Relaxed point defects in CdZn4Se4S (Imm2)

Each is one defect in a periodic cell, named by the atoms that it adds and removes. Nearby atoms may have rearranged, and its site needn't be the most stable one. Unless it was free, the lattice is the bulk crystal's, which may come from another functional.

As in place of one Se atom (AsCd5S5Se19Zn20, charge +3), loosely relaxed in r2SCAN:
50
Lattice="-8.0588 0 5.7223 2.0147 10.0553 2.8611 -4.0294 0 -11.4445" pbc="T T T"
Se -4.22 2.356 -9.793
As -3.901 4.805 -9.362
Zn -6.279 1.972 -8.359
Se -2.52 4.243 -7.401
Se -1.998 8.189 -6.953
Se -6.283 3.844 -6.815
Cd -8.046 0.033 -5.673
Cd -4.123 0.012 -5.734
Zn -4.104 8.05 -5.617
Zn -4.252 4.122 -5.541
Zn -8.245 4.07 -5.436
S -4.082 10.02 -4.42
Se -4.064 2.131 -4.192
Se -3.982 6.094 -4.179
Se -7.947 6.152 -4.199
Se -8.14 2.107 -4.06
Zn -10.138 1.954 -2.78
Zn -6.05 1.986 -2.766
Zn -2.074 2.109 -2.823
Zn -1.965 6.005 -2.816
Zn -5.951 6.054 -2.744
Zn -9.473 6.253 -2.436
S -6.021 0.005 -1.581
S -2.037 0.108 -1.596
S -10.12 0.079 -1.481
Se -5.998 4.023 -1.368
Se -2.051 4.058 -1.358
Se -2.014 7.927 -1.308
Se -6.004 7.974 -1.267
Zn 0.075 3.779 -0.397
Zn 0.028 8.544 -0.313
Cd -8.015 0.034 -0.077
Zn -4.034 4.106 0.12
Zn -3.999 8.055 0.135
Zn -7.973 8.21 0.113
Zn -7.588 4.152 0.38
Se -8.099 2.138 1.525
Se -4.034 2.076 1.463
Se -8.028 6.177 1.526
Se -3.943 6.053 1.565
Zn -6.022 1.982 2.836
Cd -2.034 9.97 2.835
Zn -5.996 6.057 2.908
Zn -2.032 5.662 3.069
S -5.939 0.036 4.097
Se -5.939 3.994 4.266
Se -1.936 7.801 4.304
Se -5.966 7.975 4.412
Zn -3.897 8.116 5.734
Cd -5.989 9.901 8.278

As in place of one Se atom (AsCd5S5Se19Zn20, charge +2, atomic moments summing to 0.6 μB), relaxed in r2SCAN:
50
Lattice="-8.0588 0 5.7223 2.0147 10.0553 2.8611 -4.0294 0 -11.4445" pbc="T T T"
Se -4.017 2.681 -9.667
Zn -6.135 2.066 -8.41
S -6.036 0.007 -7.369
Se -2.033 7.885 -7.052
Se -6.103 3.953 -6.871
Cd -4.076 0.002 -5.781
Cd -7.981 0.007 -5.727
Zn -4.071 8.05 -5.675
Zn -4.02 4.073 -5.551
Zn -8.113 4.096 -5.5
Se -4.047 2.072 -4.164
Se -4.056 6.096 -4.195
Se -8.077 2.097 -4.135
Se -8.047 6.101 -4.147
Zn -2.025 6.008 -2.865
Zn -6.049 2.009 -2.761
Zn -2.013 2.029 -2.841
Zn -9.985 5.81 -2.708
Zn -6.032 5.988 -2.744
Zn -9.987 2.055 -2.647
S -10.121 0.004 -1.593
S -6.052 0.018 -1.56
S -2.043 0.056 -1.551
Se -2.121 4.025 -1.425
Se -6.038 3.997 -1.327
Se -2.063 7.924 -1.32
Se -6.029 7.958 -1.313
Se -9.995 3.955 -1.131
Zn -0.024 3.97 -0.394
Zn -0.029 8.502 -0.29
Cd -8.082 0.011 -0.072
Zn -8.038 8.078 0.046
Zn -4.073 4.096 0.096
Zn -4.062 8.093 0.12
Zn -7.953 4.095 0.178
Se -3.996 2.119 1.519
Se -8.046 6.112 1.538
Se -4.049 6.072 1.521
Se -8.03 2.086 1.565
As -0.005 5.157 1.904
Zn -6.006 1.979 2.892
Zn -6.052 6.012 2.915
Cd -2.073 10.031 2.867
Zn -2.147 5.803 2.983
S -5.941 0.004 4.122
Se -5.958 4.003 4.327
Se -1.997 7.857 4.324
Se -6.015 7.946 4.428
Zn -3.954 8.048 5.787
Cd -5.981 9.662 8.278

As in place of one Se atom (AsCd5S5Se19Zn20, charge +1), relaxed in r2SCAN:
50
Lattice="-8.0588 0 5.7223 2.0147 10.0553 2.8611 -4.0294 0 -11.4445" pbc="T T T"
Se -4.022 2.678 -9.696
Zn -6.069 2.09 -8.41
S -6.061 0.021 -7.343
Se -2.044 7.933 -7.052
Se -6.14 3.951 -6.847
Cd -8.006 0.036 -5.7
Zn -4.077 8.073 -5.664
Zn -4.04 4.081 -5.578
Zn -8.146 4.096 -5.497
Se -4.06 2.07 -4.179
Se -4.069 6.103 -4.197
Se -8.113 2.108 -4.096
Se -8.085 6.1 -4.119
Zn -2.02 2 -2.854
Zn -2.037 5.986 -2.865
Cd -2.076 10.044 -2.915
Zn -6.056 2.01 -2.764
Zn -10.091 5.836 -2.707
Zn -6.053 5.989 -2.746
Zn -10.071 2.088 -2.635
S -10.131 0.012 -1.582
S -6.042 0.002 -1.575
S -2.039 0.025 -1.561
Se -2.099 3.989 -1.459
Se -6.024 3.996 -1.317
Se -2.049 7.911 -1.322
Se -6.036 7.961 -1.301
Se -9.993 3.986 -1.118
Zn -0.002 4.275 -0.394
Zn 0.002 8.462 -0.291
Cd -8.077 0.007 -0.09
Zn -4.028 4.091 0.089
Zn -8.061 8.084 0.056
Zn -4.05 8.055 0.123
Zn -7.954 4.079 0.18
Se -3.955 2.101 1.507
Se -8.044 6.107 1.54
Se -4 6.056 1.536
Se -8.017 2.064 1.562
As -0.003 5.246 1.76
Zn -5.971 1.971 2.873
Zn -6.021 5.991 2.894
Cd -2.065 10.015 2.865
Zn -2.023 5.782 2.988
S -5.955 0.005 4.132
Se -5.954 3.977 4.286
Se -2.008 7.856 4.345
Se -5.992 7.94 4.403
Zn -3.957 8.034 5.814
Cd -5.987 9.807 8.354

As in place of one Se atom (AsCd10S10Se39Zn40, charge -1), relaxed in r2SCAN:
100
Lattice="2.0147 -10.0553 8.5834 8.0588 0 -11.4445 6.0441 10.0553 8.5834" pbc="T T T"
S 6.038 0.002 -7.306
Se 10.083 3.992 -7.027
Cd 8.05 0.004 -5.753
Zn 8.051 -4.077 -5.611
Se 8.058 -6.073 -4.191
Se 8.062 -2.096 -4.182
Se 8.056 2.123 -4.171
Se 12.087 6.056 -4.168
Zn 6.067 -2.001 -2.777
Zn 6.044 1.992 -2.772
Zn 10.063 2.007 -2.771
Zn 10.061 5.971 -2.766
Zn 10.079 -5.882 -2.719
Zn 10.075 -2.06 -2.699
S 2.02 -0.005 -1.57
S 6.052 0 -1.563
S 10.071 0.026 -1.584
Se 10.074 -7.942 -1.316
Se 6.03 -3.984 -1.315
As 10.076 -3.981 -1.32
Se 6.046 3.988 -1.32
Se 10.075 4.001 -1.314
Se 14.108 7.934 -1.301
Zn 8.138 -4.084 0.032
Zn 12.005 -4.088 0.04
Cd 4.036 0.005 -0.023
Cd 8.081 -0.032 -0.02
Cd 12.062 -0.037 -0.022
Zn 8.07 -8.043 0.083
Zn 4.032 -4.075 0.084
Zn 8.055 4.081 0.093
Zn 12.09 4.071 0.105
Zn 12.087 8.057 0.085
Se 4.03 -6.057 1.546
Se 8.046 -6.064 1.545
Se 4.029 2.122 1.548
Se 8.052 2.109 1.545
Se 12.083 2.095 1.548
Se 8.068 6.061 1.549
Se 12.087 6.064 1.539
Se 4.027 -2.109 1.558
Se 8.043 -2.122 1.572
Se 12.105 -2.125 1.573
Zn 10.069 -5.97 2.94
Zn 10.072 -1.993 2.932
Zn 2.001 2.019 2.947
Zn 6.038 2.005 2.947
Zn 10.064 2.003 2.944
Zn 6.034 5.978 2.945
Zn 6.056 -5.968 2.956
Zn 2.018 -1.988 2.96
Zn 6.048 -1.99 2.96
Zn 14.098 -2.003 2.961
Zn 14.096 2 2.958
Zn 10.08 5.971 2.963
S 2.012 0.015 4.149
S 6.039 0.015 4.158
S 10.074 0.007 4.155
S 14.114 -0.002 4.161
Se 6.044 -7.949 4.411
Se 2.014 -3.987 4.41
Se 6.037 -3.989 4.41
Se 10.069 -3.988 4.402
Se 6.051 3.998 4.406
Se 10.074 3.989 4.406
Se 10.08 7.944 4.413
Cd 4.021 0.001 5.702
Cd 8.057 0 5.696
Cd 12.092 0.009 5.697
Zn 4.033 -8.054 5.812
Zn 4.028 -4.082 5.843
Zn 8.054 -4.087 5.812
Zn 4.023 4.079 5.813
Zn 8.062 4.074 5.823
Zn 12.105 4.101 5.815
Zn 8.064 8.055 5.809
Se 4.033 -6.079 7.253
Se 4.033 -2.101 7.273
Se 8.064 -2.114 7.269
Se 12.084 -2.107 7.272
Se 4.028 2.121 7.282
Se 8.056 2.107 7.287
Se 12.086 2.121 7.274
Se 8.047 6.062 7.268
Cd 2.024 -10.053 8.572
Zn 6.034 -5.955 8.674
Zn 6.038 -2.009 8.667
Zn 10.068 -2.007 8.673
Zn 6.029 1.987 8.679
Zn 10.08 1.999 8.68
Zn 6.039 5.967 8.689
S 6.036 -0.009 9.882
S 10.072 -0.005 9.876
Se 6.056 -3.988 10.131
Se 6.047 3.983 10.134
Cd 8.05 -0.006 11.42
Cd 12.095 -0.002 11.416
Zn 8.066 4.088 11.55
Se 8.062 -2.114 13.004
Se 8.058 2.106 12.997

As in place of one Se atom (AsCd10S10Se39Zn40, atomic moments summing to 0.6 μB), relaxed in r2SCAN:
100
Lattice="2.0147 -10.0553 8.5834 8.0588 0 -11.4445 6.0441 10.0553 8.5834" pbc="T T T"
S 6.053 0.001 -7.296
Se 10.067 4.022 -7.053
Cd 8.061 -0.009 -5.741
Zn 8.053 -4.081 -5.644
Se 8.028 -6.081 -4.228
Se 8.054 2.106 -4.168
Se 12.091 6.058 -4.167
Se 8.07 -2.138 -4.148
Zn 10.045 -5.899 -2.853
Zn 6.041 -2.009 -2.751
Zn 10.139 -2.039 -2.816
Zn 6.034 1.993 -2.772
Zn 10.067 1.976 -2.778
Zn 10.066 5.956 -2.767
S 2.017 0.005 -1.57
S 6.048 0 -1.568
S 10.075 -0.042 -1.583
Se 10.065 -7.874 -1.324
As 10.061 -4.051 -1.298
Se 6.027 -3.999 -1.308
Se 6.04 3.99 -1.323
Se 10.069 3.971 -1.321
Se 14.104 7.964 -1.314
Cd 4.032 0.005 -0.027
Cd 8.063 -0.03 -0.018
Cd 12.087 -0.015 -0.027
Zn 8.056 -8.044 0.091
Zn 4.02 -4.079 0.09
Zn 8.097 -4.111 0.071
Zn 12.057 -4.01 0.063
Zn 8.051 4.082 0.09
Zn 12.081 4.078 0.096
Zn 12.084 8.058 0.08
Se 4.024 -6.06 1.545
Se 4.023 2.12 1.547
Se 8.044 2.105 1.537
Se 12.07 2.103 1.539
Se 8.065 6.061 1.543
Se 12.082 6.07 1.534
Se 8.041 -6.075 1.566
Se 4.026 -2.109 1.55
Se 8.052 -2.129 1.56
Se 12.119 -2.094 1.589
Zn 2.017 -1.981 2.941
Zn 6.045 -1.997 2.944
Zn 10.07 -1.996 2.942
Zn 2.002 2.031 2.94
Zn 6.035 1.999 2.944
Zn 10.052 1.999 2.935
Zn 14.086 1.974 2.927
Zn 6.035 -5.971 2.964
Zn 10.072 -5.972 2.954
Zn 14.121 -1.996 2.977
Zn 6.046 5.986 2.952
Zn 10.073 5.971 2.964
S 2.003 0.022 4.141
S 6.046 0.003 4.146
S 10.067 0.005 4.148
S 14.111 0.006 4.167
Se 6.039 -7.948 4.411
Se 2.018 -3.979 4.396
Se 6.049 -3.988 4.394
Se 10.071 -3.993 4.404
Se 6.044 3.996 4.397
Se 10.068 3.986 4.401
Se 10.082 7.947 4.413
Cd 4.026 0.025 5.675
Cd 8.058 0.005 5.696
Cd 12.081 -0.003 5.694
Zn 4.026 -8.06 5.798
Zn 4.045 -4.095 5.795
Zn 8.054 -4.087 5.811
Zn 4.025 4.099 5.802
Zn 8.054 4.083 5.817
Zn 12.09 4.088 5.814
Zn 8.065 8.061 5.812
Se 4.042 -6.069 7.239
Se 4.065 -2.112 7.237
Se 8.065 -2.113 7.264
Se 12.086 -2.121 7.268
Se 4.019 2.123 7.265
Se 8.058 2.116 7.278
Se 12.085 2.111 7.273
Se 8.048 6.069 7.265
Cd 2.024 -10.022 8.563
Zn 6.041 -5.959 8.68
Zn 6.057 -1.997 8.666
Zn 10.069 -2.008 8.667
Zn 6.035 2.008 8.662
Zn 10.075 1.998 8.679
Zn 6.045 5.977 8.688
S 6.039 0.006 9.863
S 10.073 -0.006 9.87
Se 6.061 -3.977 10.125
Se 6.04 3.995 10.129
Cd 8.054 -0.002 11.411
Cd 12.089 0 11.413
Zn 8.061 4.085 11.539
Se 8.065 -2.105 13.002
Se 8.054 2.108 12.989

Bi in place of one Se atom (BiCd5S5Se19Zn20, charge +1, atomic moments summing to 1.4 μB), relaxed in r2SCAN:
50
Lattice="-8.0588 0 5.7223 2.0147 10.0553 2.8611 -4.0294 0 -11.4445" pbc="T T T"
Se -4.025 2.094 -9.851
Zn -6.064 1.985 -8.482
Se -6.063 3.954 -7
Se -1.956 7.987 -6.967
Cd -4.053 0.013 -5.768
Cd -8.05 0.005 -5.731
Zn -8.068 4.077 -5.56
Zn -4.024 4.107 -5.614
Zn -4.01 8.047 -5.633
S -4.044 10.042 -4.437
Se -4.054 2.112 -4.193
Se -7.936 6.083 -4.172
Se -4.006 6.078 -4.177
Se -8.062 2.105 -4.144
Cd -10.038 10.034 -2.877
Zn -6.042 2.017 -2.766
Zn -2.051 2.029 -2.819
Zn -2.011 5.994 -2.778
Zn -10.05 2.024 -2.73
Zn -9.848 6.036 -2.681
Zn -5.97 5.987 -2.725
S -6.034 0.021 -1.559
S -10.059 0.032 -1.523
S -2.005 0.075 -1.534
Se -2.094 3.995 -1.362
Se -10.058 4.013 -1.291
Se -6.047 3.994 -1.311
Se -6.033 7.961 -1.292
Se -2.032 7.955 -1.298
Zn -0.078 3.827 -0.08
Zn 0.018 8.349 -0.096
Cd -8.033 0.046 -0.016
Cd -4.044 0.016 -0.012
Zn -8.043 4.098 0.11
Zn -4.065 4.07 0.116
Zn -8.013 8.105 0.136
Zn -4.049 8.091 0.11
Se -8.081 6.084 1.546
Se -4.15 6.07 1.531
Se -8.062 2.135 1.576
Se -4.033 2.115 1.571
Bi 0.019 6.045 1.606
Zn -6.045 2.004 2.949
Zn -2.3 5.916 3.048
Zn -6.126 5.982 2.976
S -6.027 0.021 4.162
Se -6.039 4.002 4.424
Se -1.996 7.936 4.397
Se -5.994 7.96 4.423
Zn -3.989 8.08 5.847

Bi in place of one Se atom (BiCd5S5Se19Zn20, charge +3, atomic moments summing to 1.4 μB), loosely relaxed in r2SCAN:
50
Lattice="-8.0588 0 5.7223 2.0147 10.0553 2.8611 -4.0294 0 -11.4445" pbc="T T T"
Se -4.01 2.398 -9.802
Zn -6.123 1.984 -8.452
Se -2.024 8.041 -7.008
Se -6.082 3.914 -6.918
Cd -8.01 0 -5.726
Zn -4.06 8.046 -5.615
Zn -8.118 4.061 -5.503
Zn -4.024 4.093 -5.539
S -4.031 10.047 -4.462
Se -4.074 2.077 -4.2
Se -8.011 6.108 -4.189
Se -4.016 6.09 -4.181
Se -8.065 2.095 -4.137
Zn -2.062 2.008 -2.875
Cd -2.059 10.031 -2.903
Zn -6.041 2.022 -2.758
Zn -1.985 6.005 -2.834
Zn -9.98 2.002 -2.682
Zn -5.988 5.991 -2.746
Zn -9.627 5.995 -2.442
S -6.061 0.02 -1.582
S -10.098 0.014 -1.542
S -2.023 0.073 -1.545
Se -2.13 3.994 -1.438
Se -6.033 4.006 -1.329
Se -2.028 7.909 -1.291
Se -6.028 7.951 -1.316
Se -10.041 3.971 -1.211
Zn -0.002 3.659 -0.558
Zn 0.012 8.549 -0.297
Cd -8.051 0.017 -0.05
Zn -7.962 4.088 0.15
Zn -4.067 4.062 0.106
Zn -8.005 8.124 0.08
Zn -4.051 8.108 0.092
Se -3.988 2.092 1.504
Se -8.068 6.111 1.499
Se -4.069 6.072 1.502
Se -8.057 2.105 1.551
Bi -0.019 5.235 1.833
Zn -6.003 1.973 2.844
Cd -2.075 10.044 2.805
Zn -6.103 6.012 2.888
Zn -2.499 5.903 3.274
S -5.983 0.059 4.154
Se -5.925 3.991 4.287
Se -6.006 7.93 4.414
Se -2.013 7.945 4.397
Zn -4.012 8.13 5.83
Cd -5.993 9.986 8.438

Bi in place of one Se atom (BiCd5S5Se19Zn20, charge +2, atomic moments summing to 2.1 μB), relaxed in r2SCAN:
50
Lattice="-8.0588 0 5.7223 2.0147 10.0553 2.8611 -4.0294 0 -11.4445" pbc="T T T"
Bi -4.036 2.171 -9.871
Zn -6.418 1.97 -8.238
Se -6.046 4.019 -7.031
Se -2.005 7.925 -6.993
Cd -4.029 0.003 -5.706
Zn -4.065 8.031 -5.65
Zn -8.071 4.131 -5.593
Zn -4.034 4.071 -5.6
S -4.025 10.01 -4.403
Se -8.004 2.111 -4.206
Se -4.017 2.112 -4.17
Se -8.038 6.092 -4.17
Se -4.032 6.06 -4.196
Zn -6 1.994 -2.755
Zn -2 1.995 -2.803
Zn -10.041 5.978 -2.785
Zn -6.026 5.95 -2.764
Zn -2.028 5.998 -2.805
Cd -6.057 9.995 -2.849
Zn -9.698 1.975 -2.515
S -2.054 0.004 -1.594
Se -10.072 4.023 -1.304
Se -6.044 3.981 -1.323
Se -2.043 3.992 -1.35
Se -6.032 7.908 -1.306
Se -2.027 7.927 -1.318
Zn 0.007 4.436 -0.191
Zn -0.024 8.079 0.038
Zn -8.022 4.108 0.108
Zn -4.05 4.122 0.089
Zn -8.017 8.036 0.085
Zn -4.025 8.073 0.076
S -8.061 10.015 1.322
S -4.041 10.053 1.282
Se -8.073 2.112 1.521
Se -4.065 2.115 1.512
Se -8.059 6.067 1.549
Se -4.021 6.08 1.526
Se 0.007 6.092 1.554
Cd -2.045 10.03 2.824
Zn -6.094 1.994 2.905
Zn -6.027 6.005 2.912
Zn -2.039 5.987 2.931
Cd -6.012 10.019 2.859
S -5.992 0.007 4.115
Se -6 3.99 4.361
Se -6.048 7.921 4.421
Se -2.02 7.935 4.398
Zn -4.023 8.049 5.78
Cd -6.034 9.746 8.34

Bi in place of one Se atom (BiCd10S10Se39Zn40, charge -1), loosely relaxed in r2SCAN:
100
Lattice="2.0147 -10.0553 8.5834 8.0588 0 -11.4445 6.0441 10.0553 8.5834" pbc="T T T"
S 5.973 -0.053 -7.23
Se 10.114 3.996 -7.005
Cd 8.051 0.014 -5.792
Zn 8.027 -4.071 -5.651
Se 8.025 -6.039 -4.226
Se 8.05 -2.1 -4.187
Se 8.052 2.109 -4.182
Se 12.108 6.078 -4.147
Zn 10.067 -5.89 -2.836
Zn 6.054 -2.01 -2.767
Zn 10.055 -1.955 -2.78
Zn 6.044 1.978 -2.779
Zn 10.059 2.012 -2.783
Zn 10.072 5.998 -2.766
S 2.041 -0.049 -1.634
S 6.035 -0.011 -1.568
S 10.068 0.033 -1.568
Bi 10.07 -7.955 -1.313
Se 6.049 -3.999 -1.313
Se 10.06 -3.923 -1.333
Se 6.05 3.979 -1.331
Se 10.072 4.004 -1.332
Se 14.106 7.899 -1.297
Cd 3.991 0.01 -0.032
Cd 8.049 0.001 -0.029
Cd 12.076 -0.017 -0.013
Zn 7.957 -8.096 0.146
Zn 4.035 -4.082 0.098
Zn 8.068 -4.106 0.097
Zn 12.06 -4.117 0.077
Zn 8.057 4.079 0.081
Zn 12.084 4.061 0.093
Zn 12.087 8.057 0.081
Se 4.02 -6.067 1.546
Se 4.025 -2.107 1.545
Se 8.059 -2.112 1.543
Se 12.07 -2.144 1.537
Se 8.108 2.115 1.548
Se 12.094 2.1 1.549
Se 8.052 6.051 1.54
Se 12.067 6.052 1.517
Se 8.022 -6.051 1.582
Se 4.115 2.101 1.556
Zn 10.076 -5.979 2.94
Zn 6.045 -1.979 2.928
Zn 10.067 -2 2.944
Zn 14.079 -2.027 2.926
Zn 6.103 1.995 2.945
Zn 10.072 5.939 2.943
Cd 10.023 10.024 2.896
Zn 6.028 -5.955 2.977
Zn 2.011 -2 2.954
Zn 2.112 1.946 2.999
Zn 10.102 1.982 2.965
Zn 14.107 1.993 2.96
Zn 6.038 5.94 2.959
S 14.077 -0.035 4.092
S 2.081 -0.053 4.222
S 6.077 0.001 4.159
S 10.094 -0.014 4.16
Se 6.04 -7.941 4.419
Se 2.012 -3.995 4.41
Se 6.05 -3.957 4.396
Se 10.075 -3.991 4.4
Se 6.058 3.976 4.416
Se 10.073 3.974 4.411
Se 10.08 7.883 4.421
Cd 4.091 -0.019 5.743
Cd 8.089 -0.023 5.706
Cd 12.131 0.021 5.699
Zn 4.029 -8.066 5.825
Zn 4.042 -4.078 5.797
Zn 8.061 -4.091 5.81
Zn 4.046 4.112 5.846
Zn 8.067 4.067 5.828
Zn 12.1 4.079 5.819
Zn 8.063 8.01 5.792
Se 4.06 -6.045 7.224
Se 4.038 -2.134 7.303
Se 8.06 -2.132 7.289
Se 12.081 -2.094 7.275
Se 4.03 2.119 7.286
Se 8.023 2.092 7.279
Se 12.008 2.116 7.283
Se 8.059 6.041 7.279
Cd 6.046 9.999 8.494
Zn 6.045 -5.997 8.674
Zn 6.046 -2.032 8.692
Zn 10.074 -2.004 8.684
Zn 6.026 1.963 8.691
Zn 10.024 1.986 8.674
Zn 6.06 5.939 8.723
S 6.039 -0.032 9.893
S 10.05 -0.01 9.894
Se 6.042 -4.026 10.134
Se 6.051 3.946 10.148
Cd 8.047 -0.016 11.448
Zn 8.069 4.078 11.558
Se 8.053 -2.147 12.994
Se 8.062 2.104 13.011

Bi in place of one Se atom (BiCd10S10Se39Zn40, atomic moments summing to 0.7 μB), relaxed in r2SCAN:
100
Lattice="2.0147 -10.0553 8.5834 8.0588 0 -11.4445 6.0441 10.0553 8.5834" pbc="T T T"
S 5.981 -0.06 -7.219
Se 10.132 4.041 -6.969
Cd 8.06 0.005 -5.77
Zn 8.04 -4.061 -5.654
Se 8.012 -6.062 -4.238
Se 8.059 -2.111 -4.178
Se 8.055 2.108 -4.181
Se 12.103 6.11 -4.149
Zn 10.102 -5.886 -3.009
Zn 6.049 -1.998 -2.771
Zn 10.067 -2.015 -2.774
Zn 6.044 1.992 -2.788
Zn 10.062 1.992 -2.785
Zn 10.058 5.992 -2.781
S 2.047 -0.028 -1.636
S 6.031 0.002 -1.576
S 10.064 -0.01 -1.587
Bi 10.068 -7.966 -1.253
Se 10.063 -4.057 -1.345
Se 6.043 -3.994 -1.322
Se 6.045 3.991 -1.338
Se 10.067 3.999 -1.347
Se 14.103 8.011 -1.316
Cd 4.009 0.017 -0.025
Cd 8.051 0.001 -0.04
Cd 12.074 0.001 -0.037
Zn 4.029 -4.077 0.091
Zn 8.046 -4.115 0.097
Zn 12.087 -4.11 0.075
Zn 8.058 4.088 0.072
Zn 12.073 4.092 0.066
Zn 12.075 8.059 0.079
Zn 7.899 -8.111 0.191
Se 4.017 -6.056 1.543
Se 4.027 -2.103 1.539
Se 8.062 -2.116 1.521
Se 12.049 -2.131 1.505
Se 8.082 2.119 1.528
Se 12.065 2.123 1.514
Se 8.055 6.061 1.527
Se 12.075 6.063 1.519
Se 8.027 -6.057 1.582
Se 4.11 2.119 1.556
Zn 2.022 -1.965 2.94
Zn 6.049 -1.971 2.915
Zn 10.062 -1.996 2.935
Zn 14.064 -2.031 2.881
Zn 6.099 2.011 2.95
Zn 10.068 1.995 2.932
Zn 14.074 1.998 2.894
Zn 10.066 5.948 2.941
Zn 6.043 5.951 2.937
Cd 10.01 10.016 2.883
Zn 10.073 -5.972 2.956
Zn 6.021 -5.946 2.974
Zn 2.174 2.05 3.055
S 14.008 -0.024 4.044
S 6.053 0.009 4.142
S 10.065 0 4.138
S 2.061 -0.002 4.192
Se 6.042 -7.938 4.399
Se 2.006 -3.967 4.389
Se 10.063 -3.981 4.394
Se 6.05 -3.949 4.383
Se 6.058 3.996 4.414
Se 10.071 3.977 4.398
Se 10.078 7.891 4.421
Cd 4.066 -0.01 5.727
Cd 8.06 -0.004 5.692
Cd 12.078 0.012 5.7
Zn 4.026 -8.072 5.777
Zn 8.051 -4.078 5.81
Zn 4.042 -4.042 5.766
Zn 8.065 4.08 5.825
Zn 12.076 4.075 5.824
Zn 8.057 8.014 5.783
Zn 4.072 4.128 5.872
Se 4.094 -6.042 7.181
Se 4.023 -2.124 7.284
Se 8.047 -2.114 7.273
Se 12.076 -2.104 7.27
Se 4.022 2.123 7.277
Se 8.014 2.108 7.267
Se 11.997 2.111 7.284
Se 8.051 6.061 7.277
Zn 6.061 -5.979 8.679
Zn 6.036 -2.001 8.669
Zn 10.058 -1.994 8.664
Zn 6.019 2 8.673
Zn 10.007 2 8.67
Zn 6.051 6.002 8.712
S 6.031 -0.002 9.871
S 10.048 0.001 9.875
Se 6.043 -3.997 10.116
Se 6.042 3.999 10.123
Cd 8.038 -0.005 11.42
Zn 8.057 4.098 11.535
Se 8.05 -2.131 12.977
Se 8.051 2.119 12.983
Cd 8.002 -0.039 16.932

Li in place of one Zn atom (Cd10LiS10Se40Zn39, charge -1), relaxed in r2SCAN:
100
Lattice="2.0147 -10.0553 8.5834 8.0588 0 -11.4445 6.0441 10.0553 8.5834" pbc="T T T"
S 6.042 -0.017 -7.277
Se 10.072 3.985 -7.039
Cd 8.062 -0.018 -5.737
Zn 8.052 -4.129 -5.597
Se 8.038 -6.077 -4.184
Se 8.069 -2.125 -4.157
Se 8.066 2.117 -4.173
Se 12.1 6.061 -4.17
Cd 10.085 -10.004 -2.839
Li 10.081 -5.955 -2.769
Zn 6.06 -2.005 -2.766
Zn 6.054 1.997 -2.772
Zn 10.073 2.008 -2.771
Zn 10.083 5.979 -2.761
Zn 10.076 -2.017 -2.722
S 2.016 -0.001 -1.566
S 6.045 0 -1.561
S 10.07 0.02 -1.569
Se 10.08 -7.92 -1.272
Se 6.055 -3.994 -1.309
Se 10.079 -3.963 -1.287
Se 6.07 3.986 -1.312
Se 10.083 3.999 -1.313
Se 14.108 7.936 -1.307
Cd 4.022 0.01 -0.015
Cd 8.063 -0.002 -0.019
Cd 12.077 -0.014 -0.021
Zn 8.101 -8.074 0.087
Zn 4.046 -4.084 0.099
Zn 8.1 -4.062 0.091
Zn 12.056 -4.074 0.093
Zn 8.071 4.087 0.103
Zn 12.092 4.084 0.113
Zn 12.094 8.054 0.088
Se 8.06 -6.059 1.541
Se 12.079 2.101 1.548
Se 12.085 6.068 1.546
Se 4.03 -6.065 1.553
Se 4.028 -2.112 1.562
Se 8.058 -2.098 1.576
Se 12.105 -2.109 1.576
Se 4.03 2.118 1.563
Se 8.056 2.115 1.56
Se 8.065 6.068 1.553
Cd 10.076 10.042 2.844
Zn 10.069 -5.966 2.949
Zn 1.985 1.972 2.947
Zn 6.057 -5.97 2.958
Zn 2.01 -2.017 2.969
Zn 6.045 -1.988 2.959
Zn 10.082 -1.987 2.955
Zn 14.111 -1.988 2.969
Zn 6.035 1.999 2.954
Zn 10.074 1.998 2.953
Zn 14.088 2.025 2.975
Zn 6.036 5.97 2.957
Zn 10.082 5.963 2.967
S 2.03 -0.02 4.176
S 6.046 0.008 4.171
S 10.081 0.006 4.171
S 14.12 0.005 4.166
Se 6.062 -7.95 4.405
Se 2.021 -4.001 4.426
Se 6.058 -3.983 4.401
Se 10.082 -3.985 4.409
Se 6.042 3.992 4.414
Se 10.063 3.983 4.415
Se 10.076 7.933 4.428
Cd 4.032 -0.021 5.726
Cd 8.063 -0.001 5.71
Cd 12.108 0.023 5.706
Zn 4.057 -8.034 5.831
Zn 4.052 -4.137 5.84
Zn 8.065 -4.092 5.821
Zn 4.016 4.084 5.814
Zn 8.057 4.085 5.825
Zn 12.115 4.084 5.795
Zn 8.058 8.059 5.822
Se 4.062 -6.082 7.259
Se 4.026 -2.135 7.289
Se 8.06 -2.118 7.281
Se 12.09 -2.105 7.275
Se 4.033 2.118 7.281
Se 8.061 2.114 7.29
Se 12.096 2.123 7.291
Se 8.064 6.062 7.278
Zn 6.031 -5.976 8.651
Zn 6.034 -2.016 8.677
Zn 10.077 -1.999 8.675
Zn 6.04 1.99 8.682
Zn 10.087 1.998 8.679
Zn 6.053 5.963 8.695
S 6.043 -0.012 9.882
S 10.07 -0.005 9.884
Se 6.044 -4.001 10.135
Se 6.05 3.979 10.141
Cd 8.055 0.007 11.434
Zn 8.064 4.078 11.566
Se 8.061 -2.118 13.003
Se 8.062 2.108 13.017
